Relaxed crystal structures

K2(NH3)H2 (Cm), relaxed in optB86b-vdW:
{"group": "Cm", "cell": {"a": 10.009, "b": 4.469, "c": 5.484, "beta": 93.58}, "sites": [["K", "2a", 0, 0, 0], ["K", "2a", 0.3291, 0, 0.4838], ["N", "2a", 0.6649, 0, 0.8647], ["H", "2a", 0.3213, 0, 0.9917], ["H", "2a", 0.6313, 0, 0.6837], ["H", "2a", 0.9997, 0, 0.4911], ["H", "4b", 0.2253, 0.3119, 0.8989]]}

KNH2 (P21/m), relaxed in optB86b-vdW:
{"group": "P2_1/m", "cell": {"a": 4.545, "b": 3.72, "c": 6.159, "beta": 95.36}, "sites": [["K", "2e", 0.2242, 0.25, 0.3112], ["N", "2e", 0.2745, 0.25, 0.7636], ["H", "4f", 0.3002, 0.0363, 0.8713]]}

NH4NO3 (Cmm2), relaxed in optB86b-vdW:
{"group": "Cmm2", "cell": {"a": 5.616, "b": 5.544, "c": 5.158}, "sites": [["N", "2a", 0, 0, 0.507], ["O", "2a", 0, 0, 0.7574], ["O", "4d", 0.1956, 0, 0.3908], ["N", "2b", 0, 0.5, 0.9594], ["H", "4e", 0, 0.3461, 0.8452], ["H", "4d", 0.3494, 0, 0.0767]]}

Pd(NH2)2 (Immm), relaxed in optB86b-vdW:
{"group": "Immm", "cell": {"a": 6.208, "b": 6.255, "c": 3.116}, "sites": [["Pd", "2a", 0, 0, 0], ["N", "4f", 0.2161, 0, 0.5], ["H", "8n", 0.3161, 0.1321, 0.5]]}

NH4Cl3 (R3m), relaxed in optB86b-vdW:
{"group": "R3m", "cell": {"a": 5.804, "c": 11.203}, "sites": [["N", "3a", 0, 0, 0], ["H", "3a", 0, 0, 0.0931], ["H", "9b", 0.0985, 0.197, 0.9711], ["Cl", "3a", 0, 0, 0.2888], ["Cl", "3a", 0, 0, 0.5124], ["Cl", "3a", 0, 0, 0.7058]]}

NH4Cl3 (P-42m), relaxed in optB86b-vdW:
{"group": "P-42m", "cell": {"a": 4.108, "c": 7.746}, "sites": [["Cl", "1a", 0, 0, 0], ["Cl", "2g", 0, 0, 0.2979], ["N", "1b", 0.5, 0.5, 0.5], ["H", "4n", 0.354, 0.354, 0.4222]]}

NH4(Cl2)2Cl (I-42m), relaxed in optB86b-vdW:
{"group": "I-42m", "cell": {"a": 4.648, "c": 17.811}, "sites": [["Cl", "2a", 0, 0, 0], ["Cl", "4e", 0, 0, 0.1553], ["Cl", "4e", 0, 0, 0.2702], ["N", "2b", 0, 0, 0.5], ["H", "8i", 0.1317, 0.1317, 0.5321]]}

CuNH2 (Cmcm), relaxed in optB86b-vdW:
{"group": "Cmcm", "cell": {"a": 6.34, "b": 4.786, "c": 5.567}, "sites": [["Cu", "4a", 0, 0, 0], ["N", "4c", 0, 0.26, 0.25], ["H", "8g", 0.1298, 0.3897, 0.25]]}

Cu2O (Pn-3m), relaxed in optB86b-vdW:
{"group": "Pn-3m", "origin": 2, "cell": {"a": 4.27}, "sites": [["Cu", "4b", 0, 0, 0], ["O", "2a", 0.25, 0.25, 0.25]]}

CaNH (R3m), relaxed in optB86b-vdW:
{"group": "R3m", "cell": {"a": 3.766, "c": 8.146}, "sites": [["N", "3a", 0, 0, 0], ["H", "3a", 0, 0, 0.1275], ["Ca", "3a", 0, 0, 0.515]]}

NH4Cl3 (R3m), relaxed in r2SCAN:
{"group": "R3m", "cell": {"a": 5.86, "c": 11.295}, "sites": [["N", "3a", 0, 0, 0], ["H", "3a", 0, 0, 0.0915], ["H", "9b", 0.0965, 0.193, 0.9716], ["Cl", "3a", 0, 0, 0.2863], ["Cl", "3a", 0, 0, 0.511], ["Cl", "3a", 0, 0, 0.6991]]}

NH4Cl3 (Pnma), relaxed in optB86b-vdW:
{"group": "Pnma", "cell": {"a": 9.417, "b": 5.852, "c": 8.409}, "sites": [["Cl", "4c", 0.1744, 0.25, 0.3706], ["Cl", "4c", 0.3911, 0.25, 0.5684], ["Cl", "4c", 0.565, 0.25, 0.7286], ["N", "4c", 0.8393, 0.25, 0.4601], ["H", "4c", 0.9455, 0.25, 0.4252], ["H", "4c", 0.7752, 0.25, 0.3586], ["H", "8d", 0.82, 0.1039, 0.5272]]}

NH4Cl3 (P4/nmm), relaxed in optB86b-vdW:
{"group": "P4/nmm", "origin": 2, "cell": {"a": 5.85, "c": 7.866}, "sites": [["N", "2a", 0.75, 0.25, 0], ["H", "8i", 0.25, 0.6037, 0.0758], ["Cl", "2c", 0.25, 0.25, 0.1763], ["Cl", "2c", 0.25, 0.25, 0.5164], ["Cl", "2c", 0.25, 0.25, 0.7834]]}

NH4(Cl2)(HCl)Cl (Cm), relaxed in optB86b-vdW:
{"group": "Cm", "cell": {"a": 8.238, "b": 6.023, "c": 6.829, "beta": 119.78}, "sites": [["N", "2a", 0, 0, 0], ["H", "2a", 0.0766, 0, 0.1744], ["H", "2a", 0.497, 0, 0.0586], ["H", "2a", 0.857, 0, 0.9474], ["H", "4b", 0.032, 0.1416, 0.9382], ["Cl", "2a", 0.1639, 0, 0.5895], ["Cl", "2a", 0.4595, 0, 0.2338], ["Cl", "2a", 0.5571, 0, 0.828], ["Cl", "2a", 0.8749, 0, 0.4558]]}
